Relaxed structures from a DFT study of H on N's site at the threading screw (c-type) dislocation in GaN (P63mc)

They can include metastable forms and reference structures, such as a clean host or a free molecule. Learned potentials proposed many of the starting structures, and made any amorphous part.

The defect in the dipole's cell (Ga336HN335, charge -1, net moment 1 μB), relaxed in r2SCAN:
672
Lattice="17.5781 -19.2567 2.5678 20.6375 19.2567 -2.5087 0 0 10.3674" pbc="T T T"
N 15.396 13.283 -1.358
N 16.97 10.531 -1.328
N 23.315 10.565 -1.307
N 24.904 13.326 -1.29
N 20.142 10.552 -1.239
N 18.561 13.306 -1.167
N 21.732 13.322 -1.151
N 23.311 16.09 -0.98
Ga 13.745 8.705 -0.915
Ga 26.522 8.721 -0.902
N 20.149 16.078 -0.924
Ga 15.349 11.446 -0.783
Ga 15.337 5.954 -0.662
Ga 24.908 5.991 -0.706
Ga 16.938 8.703 -0.68
Ga 23.325 8.729 -0.678
Ga 24.929 11.472 -0.735
Ga 20.132 8.717 -0.601
Ga 18.539 11.455 -0.606
Ga 21.733 11.469 -0.593
Ga 18.533 5.966 -0.518
Ga 21.724 5.979 -0.531
Ga 16.948 14.195 -0.54
Ga 23.331 14.218 -0.502
Ga 23.308 3.24 -0.384
Ga 20.138 14.209 -0.441
Ga 16.943 3.216 -0.339
Ga 20.129 3.227 -0.3
N 4.254 3.244 -0.248
Ga 18.56 16.953 -0.203
Ga 21.727 16.963 -0.207
Ga 12.194 0.464 0.014
Ga 15.376 0.468 -0.02
Ga 18.554 0.471 -0.017
Ga 21.72 0.482 -0.026
N 32.798 3.191 0.034
N 7.497 3.235 0.057
N 9.265 0.39 0.23
Ga 2.639 2.29 0.239
Ga 23.358 -2.264 0.339
Ga 5.832 2.29 0.354
Ga 34.458 2.258 0.414
Ga 13.821 -2.285 0.471
Ga 26.552 -2.268 0.549
N 9.052 5.958 0.498
N 31.223 5.951 0.469
N 29.556 3.184 0.635
Ga 24.983 -5.014 0.741
Ga 31.237 2.194 0.694
N 10.62 8.716 0.691
N 29.656 8.725 0.725
N 8.951 -3.15 0.773
N 10.737 3.22 0.804
N 7.435 -5.931 0.916
Ga 12.243 -5.029 0.9
Ga 10.635 -2.245 0.933
Ga 9.05 2.39 0.87
Ga 7.395 5.039 0.869
Ga 32.862 4.996 0.855
N 28.056 5.964 0.908
N 12.217 5.953 0.968
N 13.788 8.709 1.041
Ga 10.65 -7.78 1.135
Ga 8.987 7.79 1.143
N 26.483 8.733 1.055
Ga 28.138 -4.984 1.157
N 24.869 5.988 1.247
N 15.386 11.457 1.172
N 24.901 11.497 1.221
N 5.824 -3.167 1.318
N 31.495 -3.225 1.264
N 26.403 3.248 1.269
Ga 29.701 5.003 1.297
N 15.363 5.929 1.294
N 16.956 8.696 1.274
N 23.301 8.735 1.276
N 18.551 11.467 1.348
Ga 29.735 -7.779 1.444
Ga 9.066 -4.99 1.359
N 13.792 3.143 1.431
Ga 10.58 5.032 1.387
N 18.538 5.941 1.436
N 21.709 5.96 1.423
N 20.129 8.713 1.353
N 21.723 11.485 1.36
N 16.98 14.225 1.415
Ga 7.481 -7.778 1.492
Ga 12.159 7.797 1.534
Ga 28.113 7.797 1.53
N 20.143 14.236 1.513
N 23.315 14.252 1.453
N 34.59 -3.19 1.562
N 27.835 0.512 1.615
N 16.957 3.172 1.618
N 23.288 3.203 1.572
Ga 31.341 -5.056 1.731
Ga 30.106 -1.93 1.716
N 7.169 -0.373 1.664
N 20.127 3.188 1.655
Ga 13.749 10.552 1.653
Ga 26.524 10.563 1.709
N 21.729 17.001 1.748
Ga 5.883 -5.035 1.785
N 4.179 -0.392 1.812
Ga 28.021 2.385 1.777
Ga 26.492 5.093 1.78
Ga 15.339 7.791 1.839
Ga 24.917 7.827 1.832
N 18.569 16.991 1.751
Ga 7.404 -2.254 1.889
N 1.051 -0.412 1.87
N 32.995 -0.398 1.921
H 28.745 0.144 1.906
N 15.401 0.398 1.936
N 18.563 0.422 1.939
N 21.723 0.433 1.931
N 24.859 0.434 1.873
Ga 13.745 5.034 1.863
Ga 16.943 10.536 1.903
Ga 23.331 10.566 1.924
Ga 15.36 13.275 1.872
Ga 24.934 13.316 1.939
N 36.12 -0.417 1.954
N 12.246 0.294 1.969
Ga 12.223 2.223 2.048
Ga 18.536 7.797 1.994
Ga 21.729 7.812 1.99
Ga 20.137 10.55 1.992
Ga 16.939 5.047 2.088
Ga 20.131 5.057 2.145
Ga 23.318 5.071 2.054
Ga 18.545 13.287 2.062
Ga 21.737 13.303 2.079
Ga 4.263 -2.281 2.195
N 20.191 -2.327 2.235
Ga 33.003 -2.311 2.22
Ga 24.895 2.327 2.219
N 2.63 2.353 2.196
Ga 23.334 16.055 2.248
N 15.401 -16.032 2.325
N 18.617 -16.022 2.261
N 17.005 -2.338 2.262
N 23.387 -2.32 2.301
Ga 8.809 0.348 2.306
Ga 15.37 2.291 2.307
N 5.811 2.382 2.304
Ga 20.144 16.038 2.307
N 13.831 -2.362 2.423
Ga 18.547 2.303 2.378
Ga 21.725 2.313 2.36
N 34.462 2.341 2.375
N 17.002 -13.292 2.507
N 20.214 -13.283 2.51
N 18.607 -5.075 2.467
N 21.806 -5.065 2.508
N 26.619 -2.32 2.534
N 18.607 -10.551 2.601
N 17.007 -7.818 2.62
N 20.21 -7.808 2.603
N 15.414 -5.084 2.573
Ga 26.432 -0.418 2.642
Ga 2.619 0.464 2.6
Ga 5.727 0.476 2.587
N 13.785 -13.304 2.659
N 23.427 -13.283 2.688
N 15.399 -10.56 2.681
N 21.816 -10.543 2.675
N 23.414 -7.798 2.737
N 25.009 -5.047 2.701
Ga 13.839 -0.46 2.743
Ga 16.991 -0.454 2.683
Ga 20.155 -0.446 2.674
Ga 23.312 -0.429 2.679
Ga 34.543 0.442 2.735
Ga 37.689 0.455 2.69
N 31.242 2.401 2.671
Ga 17.021 -16.974 2.818
N 13.809 -7.822 2.788
Ga 31.435 0.482 2.791
N 8.966 2.273 2.826
N 7.424 5.065 2.823
N 32.852 5.074 2.81
N 12.196 -10.548 2.905
N 25.019 -10.54 2.908
N 12.231 -5.094 2.853
N 10.679 -2.422 2.893
N 26.61 -7.776 3.022
Ga 18.607 -3.204 2.957
Ga 21.792 -3.19 2.982
Ga 4.209 3.217 2.979
Ga 15.416 -14.232 3.134
Ga 18.609 -14.22 3.064
Ga 21.796 -14.215 3.147
N 10.61 -7.777 3.092
N 28.224 -4.995 3.129
Ga 15.438 -3.214 3.054
Ga 24.998 -3.161 3.136
Ga 10.717 -0.535 3.103
N 9.033 7.773 3.101
Ga 17.015 -11.475 3.235
Ga 20.203 -11.463 3.235
Ga 18.613 -8.713 3.247
Ga 17.024 -5.965 3.19
Ga 20.208 -5.951 3.163
Ga 15.428 -8.728 3.335
Ga 21.8 -8.701 3.309
Ga 23.397 -5.934 3.282
N 9.013 -4.994 3.32
Ga 7.38 3.185 3.27
Ga 32.881 3.192 3.252
N 10.626 4.976 3.349
N 29.641 5.037 3.256
Ga 13.823 -11.484 3.386
Ga 23.388 -11.458 3.395
N 7.436 -7.757 3.449
N 29.786 -7.776 3.403
Ga 13.851 -5.981 3.375
Ga 12.301 -3.244 3.356
Ga 24.983 -8.693 3.523
N 12.203 7.758 3.492
N 28.069 7.797 3.486
Ga 12.237 -8.716 3.564
Ga 26.578 -5.911 3.573
Ga 28.243 -3.129 3.639
N 29.964 -2.241 3.616
N 13.79 10.534 3.609
Ga 10.646 -11.484 3.674
Ga 10.656 -5.941 3.72
N 5.85 -4.982 3.744
N 31.412 -5.046 3.683
N 27.939 2.385 3.716
N 26.44 5.085 3.735
Ga 8.98 5.934 3.722
Ga 31.292 5.938 3.695
N 26.49 10.565 3.664
N 7.434 -2.172 3.848
Ga 29.672 3.196 3.847
N 13.791 4.99 3.821
N 15.372 7.769 3.795
N 24.886 7.822 3.786
N 15.381 13.307 3.825
Ga 9.064 -8.704 3.894
Ga 28.151 -8.695 3.861
N 18.547 7.785 3.947
N 21.718 7.802 3.943
Ga 10.572 8.711 3.917
N 16.964 10.541 3.856
N 20.138 10.557 3.946
N 23.311 10.571 3.878
N 24.901 13.328 3.895
Ga 29.743 -5.938 4.037
Ga 9.083 -3.169 3.978
N 12.238 2.179 3.994
Ga 10.564 3.144 3.997
N 16.958 5.016 4.043
N 23.292 5.049 4.008
Ga 29.704 8.712 3.952
N 18.55 13.316 4.017
N 21.726 13.327 4.034
Ga 7.482 -5.936 4.144
N 20.128 5.032 4.098
Ga 28.11 5.964 4.133
N 33.02 -2.258 4.173
N 4.265 -2.233 4.151
N 24.858 2.296 4.174
Ga 12.151 5.94 4.196
N 23.301 16.092 4.205
N 15.374 2.248 4.261
N 18.546 2.267 4.332
N 21.71 2.278 4.315
Ga 13.746 8.707 4.269
Ga 26.522 8.725 4.282
N 20.125 16.084 4.262
Ga 31.388 -3.252 4.448
Ga 15.342 11.459 4.4
Ga 24.928 11.474 4.449
Ga 5.904 -3.179 4.543
N 5.857 0.538 4.519
Ga 26.471 3.299 4.52
Ga 15.338 5.955 4.522
Ga 24.904 6.005 4.483
Ga 16.936 8.708 4.503
Ga 23.322 8.735 4.508
N 16.966 -0.492 4.638
N 20.143 -0.482 4.629
N 23.298 -0.474 4.635
N 26.399 -0.454 4.601
Ga 29.911 -0.521 4.645
N 2.662 0.504 4.553
N 37.705 0.495 4.644
Ga 20.13 8.721 4.584
Ga 18.534 11.462 4.578
Ga 21.73 11.473 4.591
Ga 16.936 14.207 4.648
N 13.77 -0.51 4.699
N 34.56 0.49 4.69
Ga 27.964 0.622 4.671
Ga 13.738 3.204 4.654
Ga 18.533 5.968 4.666
Ga 21.722 5.982 4.654
Ga 20.13 14.213 4.744
Ga 23.327 14.22 4.683
N 17.02 -16.916 4.776
Ga 34.544 -3.234 4.798
N 31.505 0.529 4.751
Ga 16.944 3.216 4.845
Ga 23.311 3.246 4.8
N 18.591 -3.229 4.912
N 21.796 -3.222 4.939
Ga 7.511 -0.404 4.903
N 4.256 3.244 4.936
Ga 20.132 3.227 4.884
N 18.61 -14.172 5.019
N 15.387 -3.235 5.01
Ga 4.27 -0.45 5.047
Ga 18.521 16.955 4.981
Ga 21.712 16.964 4.978
N 15.411 -14.179 5.089
N 21.806 -14.163 5.1
N 17.002 -5.97 5.145
N 20.21 -5.963 5.117
N 25.015 -3.21 5.097
Ga 1.079 -0.462 5.102
N 10.465 -0.407 5.083
Ga 24.876 0.517 5.113
N 17.008 -11.443 5.189
N 20.211 -11.435 5.188
N 18.61 -8.704 5.2
N 23.421 -5.957 5.24
Ga 32.995 -0.509 5.185
Ga 36.131 -0.478 5.189
Ga 12.195 0.464 5.198
Ga 15.378 0.468 5.164
Ga 18.558 0.471 5.168
Ga 21.727 0.484 5.163
N 7.498 3.234 5.241
N 32.845 3.231 5.213
N 13.806 -11.447 5.341
N 23.414 -11.444 5.349
N 15.404 -8.709 5.289
N 21.817 -8.7 5.263
N 13.794 -5.968 5.331
N 12.165 -3.21 5.32
N 9.265 0.39 5.415
Ga 2.642 2.29 5.424
Ga 18.611 -16.047 5.489
N 12.199 -8.707 5.521
N 25.019 -8.711 5.479
N 26.625 -5.951 5.532
Ga 17.002 -2.285 5.49
Ga 20.19 -2.279 5.462
Ga 23.382 -2.262 5.522
Ga 5.833 2.29 5.538
Ga 15.428 -16.057 5.551
N 10.61 -11.466 5.631
N 28.277 -3.168 5.628
Ga 34.48 2.267 5.598
Ga 17.015 -13.302 5.736
Ga 20.198 -13.291 5.74
N 10.592 -5.94 5.68
Ga 18.609 -5.036 5.697
Ga 21.799 -5.026 5.737
Ga 13.822 -2.285 5.655
Ga 26.58 -2.244 5.729
N 9.052 5.955 5.681
N 31.233 5.954 5.655
Ga 18.608 -10.543 5.831
N 28.202 -8.721 5.818
Ga 20.205 -7.785 5.832
Ga 15.424 -5.041 5.802
N 29.618 3.175 5.802
Ga 13.832 -13.307 5.886
Ga 23.38 -13.295 5.914
Ga 15.423 -10.551 5.911
Ga 21.796 -10.536 5.905
N 9.022 -8.703 5.85
Ga 17.018 -7.794 5.851
Ga 24.986 -5.006 5.935
Ga 31.31 2.234 5.885
N 10.619 8.709 5.874
N 29.657 8.723 5.91
Ga 13.832 -7.797 6.018
Ga 23.394 -7.777 5.965
N 29.802 -5.953 5.99
N 8.951 -3.149 5.957
N 10.738 3.219 5.988
Ga 32.879 5.014 6.044
Ga 12.238 -10.552 6.133
Ga 24.981 -10.543 6.134
N 7.434 -5.928 6.1
Ga 12.243 -5.027 6.084
Ga 10.635 -2.245 6.117
Ga 9.051 2.389 6.054
Ga 7.395 5.038 6.053
N 28.069 5.951 6.09
Ga 26.571 -7.769 6.245
N 12.219 5.95 6.152
N 13.79 8.703 6.224
N 26.488 8.726 6.238
Ga 10.651 -7.777 6.318
Ga 28.153 -4.989 6.333
Ga 8.986 7.787 6.327
N 31.37 -3.163 6.392
N 24.896 5.958 6.436
N 15.389 11.45 6.353
N 24.903 11.494 6.404
Ga 9.066 -4.989 6.543
N 5.82 -3.166 6.503
N 26.494 3.17 6.472
Ga 29.711 4.987 6.477
N 15.366 5.926 6.478
N 16.959 8.693 6.457
N 20.134 8.709 6.537
N 23.31 8.724 6.461
N 18.554 11.465 6.531
N 21.726 11.481 6.544
Ga 29.737 -7.777 6.632
N 13.794 3.141 6.615
Ga 10.581 5.03 6.571
N 18.543 5.938 6.62
N 21.721 5.951 6.608
N 16.981 14.223 6.6
N 23.316 14.251 6.637
Ga 7.48 -7.776 6.676
Ga 12.16 7.794 6.718
Ga 28.116 7.786 6.712
N 20.144 14.235 6.697
N 34.524 -3.172 6.753
Ga 29.714 -2.255 6.839
N 7.167 -0.372 6.848
N 29.584 -0.299 6.798
N 28.226 0.308 6.787
N 16.963 3.169 6.802
N 20.141 3.182 6.839
N 23.322 3.184 6.756
Ga 13.753 10.544 6.838
Ga 31.324 -5.031 6.898
Ga 28.133 2.244 6.947
Ga 26.526 10.558 6.892
N 18.561 16.992 6.931
N 21.726 17.001 6.931
Ga 5.881 -5.034 6.969
N 4.172 -0.391 6.997
Ga 13.746 5.032 7.047
Ga 26.527 5.046 6.965
Ga 15.342 7.788 7.023
Ga 24.928 7.808 7.015
Ga 7.402 -2.253 7.074
N 1.032 -0.411 7.056
N 32.853 -0.399 7.144
N 36.072 -0.415 7.143
N 15.406 0.397 7.12
N 18.577 0.42 7.123
N 21.761 0.426 7.118
N 24.972 0.405 7.069
Ga 16.946 10.533 7.086
Ga 23.334 10.559 7.107
Ga 15.362 13.267 7.056
Ga 24.935 13.314 7.122
N 12.248 0.293 7.153
Ga 12.225 2.223 7.232
Ga 23.332 5.056 7.238
Ga 18.539 7.794 7.177
Ga 21.734 7.805 7.174
Ga 20.139 10.547 7.176
Ga 18.546 13.286 7.247
Ga 16.943 5.045 7.272
Ga 20.138 5.053 7.329
Ga 21.739 13.301 7.263
N 18.623 -16.02 7.444
Ga 4.256 -2.28 7.379
N 17.009 -2.337 7.445
N 20.198 -2.327 7.417
Ga 32.895 -2.308 7.413
Ga 24.937 2.302 7.407
N 2.624 2.351 7.38
Ga 23.333 16.055 7.431
N 15.418 -16.025 7.508
N 23.401 -2.329 7.478
Ga 8.808 0.347 7.491
Ga 15.374 2.29 7.491
Ga 21.744 2.308 7.545
N 5.808 2.381 7.487
Ga 20.14 16.04 7.488
N 13.833 -2.362 7.607
Ga 18.556 2.301 7.561
N 34.439 2.331 7.556
N 17.007 -13.288 7.691
N 20.216 -13.282 7.694
N 18.608 -5.073 7.651
N 21.808 -5.066 7.691
N 26.636 -2.376 7.695
N 13.798 -13.29 7.844
N 18.608 -10.549 7.785
N 17.008 -7.815 7.804
N 20.21 -7.808 7.786
N 15.415 -5.083 7.756
Ga 26.589 -0.468 7.84
Ga 2.608 0.462 7.784
Ga 5.723 0.475 7.771
N 23.427 -13.285 7.871
N 15.403 -10.555 7.865
N 21.815 -10.544 7.859
N 23.412 -7.801 7.92
N 25.01 -5.058 7.889
Ga 13.842 -0.46 7.926
Ga 16.999 -0.454 7.866
Ga 20.175 -0.446 7.857
Ga 23.368 -0.438 7.861
Ga 31.192 0.419 7.947
Ga 34.462 0.432 7.913
Ga 37.659 0.451 7.875
N 31.201 2.339 7.862
Ga 17.029 -16.972 8.004
N 13.81 -7.821 7.972
N 12.231 -5.094 8.037
N 8.964 2.273 8.009
N 32.837 5.042 8.001
N 7.422 5.063 8.006
N 12.199 -10.545 8.09
N 25.016 -10.548 8.089
Ga 18.611 -3.202 8.141
N 10.68 -2.421 8.076
Ga 18.612 -14.219 8.248
N 26.604 -7.797 8.2
Ga 15.44 -3.213 8.237
Ga 21.799 -3.189 8.166
Ga 4.205 3.215 8.162
Ga 15.422 -14.228 8.319
Ga 21.797 -14.216 8.33
N 10.61 -7.777 8.276
Ga 20.209 -5.95 8.347
N 28.22 -5.075 8.279
Ga 24.999 -3.167 8.331
Ga 10.718 -0.535 8.285
N 9.031 7.769 8.285
Ga 17.017 -11.472 8.42
Ga 20.203 -11.463 8.419
Ga 18.614 -8.712 8.43
Ga 17.026 -5.963 8.374
Ga 32.839 3.149 8.439
N 29.627 5.011 8.443
Ga 15.429 -8.724 8.519
Ga 21.799 -8.703 8.493
Ga 23.395 -5.939 8.469
N 9.013 -4.994 8.504
Ga 12.302 -3.244 8.54
Ga 7.378 3.184 8.453
N 10.625 4.974 8.532
Ga 13.828 -11.476 8.571
Ga 23.386 -11.462 8.579
N 7.436 -7.759 8.633
N 29.789 -7.793 8.589
Ga 13.852 -5.98 8.558
Ga 12.238 -8.715 8.748
Ga 24.978 -8.704 8.706
N 12.202 7.755 8.676
N 28.067 7.788 8.669
Ga 26.572 -5.942 8.766
N 29.928 -2.376 8.761
N 13.79 10.53 8.794
N 26.491 10.561 8.847
Ga 10.648 -11.483 8.858
Ga 10.656 -5.941 8.904
N 31.415 -5.063 8.853
N 5.85 -4.983 8.927
Ga 28.188 -3.244 8.881
N 27.927 2.256 8.908
N 26.447 5.053 8.916
Ga 8.979 5.932 8.905
Ga 31.28 5.922 8.877
Ga 28.15 -8.704 9.045
N 7.434 -2.172 9.032
Ga 29.621 3.173 9.043
N 13.79 4.988 9.005
N 15.372 7.767 8.979
N 24.89 7.81 8.968
Ga 9.064 -8.706 9.078
N 18.549 7.781 9.13
N 21.721 7.798 9.126
Ga 10.572 8.707 9.101
Ga 29.702 8.707 9.136
Ga 29.746 -5.957 9.223
Ga 9.083 -3.169 9.161
N 12.236 2.178 9.177
Ga 10.563 3.142 9.18
N 16.958 5.015 9.227
N 23.292 5.042 9.191
Ga 7.482 -5.937 9.327
N 4.264 -2.233 9.335
N 20.128 5.03 9.282
Ga 28.103 5.956 9.319
N 32.991 -2.274 9.36
N 15.373 2.248 9.444
N 24.844 2.276 9.356
Ga 12.15 5.938 9.379
N 18.543 2.266 9.515
N 21.705 2.277 9.497
Ga 31.366 -3.287 9.673
Ga 5.904 -3.179 9.727
N 2.658 0.503 9.736
N 5.856 0.538 9.703
Ga 26.472 3.258 9.686
N 16.962 -0.493 9.82
N 20.135 -0.484 9.809
N 23.28 -0.484 9.808
N 26.367 -0.51 9.777
N 37.693 0.493 9.826
Ga 13.736 3.203 9.838
N 13.769 -0.511 9.882
N 31.353 0.432 9.909
N 34.53 0.488 9.86
N 17.009 -16.919 9.961
Ga 34.533 -3.232 9.974
Ga 29.821 -0.82 9.99
Ga 27.977 0.507 9.966
N 18.584 -3.231 10.096
N 21.778 -3.226 10.121
Ga 7.511 -0.403 10.086
N 18.606 -14.176 10.203
N 15.384 -3.237 10.194
Ga 4.268 -0.449 10.23
N 15.403 -14.189 10.274
N 21.803 -14.166 10.284
N 16.999 -5.973 10.329
N 20.205 -5.967 10.301
N 24.966 -3.22 10.286
Ga 1.072 -0.461 10.283
Ga 32.94 -0.496 10.325
N 10.464 -0.407 10.266
Ga 24.866 0.496 10.28
N 17.004 -11.448 10.373
N 20.208 -11.438 10.372
N 18.607 -8.707 10.384
N 21.812 -8.705 10.447
N 23.411 -5.966 10.425
Ga 36.109 -0.475 10.364
N 13.8 -11.459 10.527
N 23.409 -11.449 10.533
N 15.401 -8.714 10.473
N 13.793 -5.97 10.515
N 12.164 -3.211 10.504
Ga 20.18 -2.28 10.645
Ga 15.409 -16.069 10.735
Ga 18.603 -16.051 10.673
N 12.198 -8.712 10.705
N 25.01 -8.725 10.663
N 26.606 -5.988 10.721
Ga 16.998 -2.286 10.674
N 10.605 -11.478 10.816
N 28.115 -3.272 10.751
Ga 17.008 -13.308 10.92
Ga 20.194 -13.295 10.923
N 10.591 -5.942 10.864
Ga 18.606 -5.038 10.88
Ga 21.794 -5.028 10.919
Ga 18.605 -10.546 11.015
N 9.021 -8.708 11.034
N 28.199 -8.728 11.003
Ga 17.015 -7.797 11.034
Ga 20.203 -7.787 11.016
Ga 15.422 -5.043 10.986
Ga 13.819 -13.324 11.07
Ga 23.377 -13.298 11.098
Ga 15.418 -10.558 11.095
Ga 21.793 -10.54 11.088
Ga 23.39 -7.782 11.148
Ga 13.83 -7.8 11.202
N 29.797 -5.952 11.183
Ga 12.234 -10.559 11.316
Ga 24.977 -10.55 11.318
Ga 26.562 -7.784 11.431
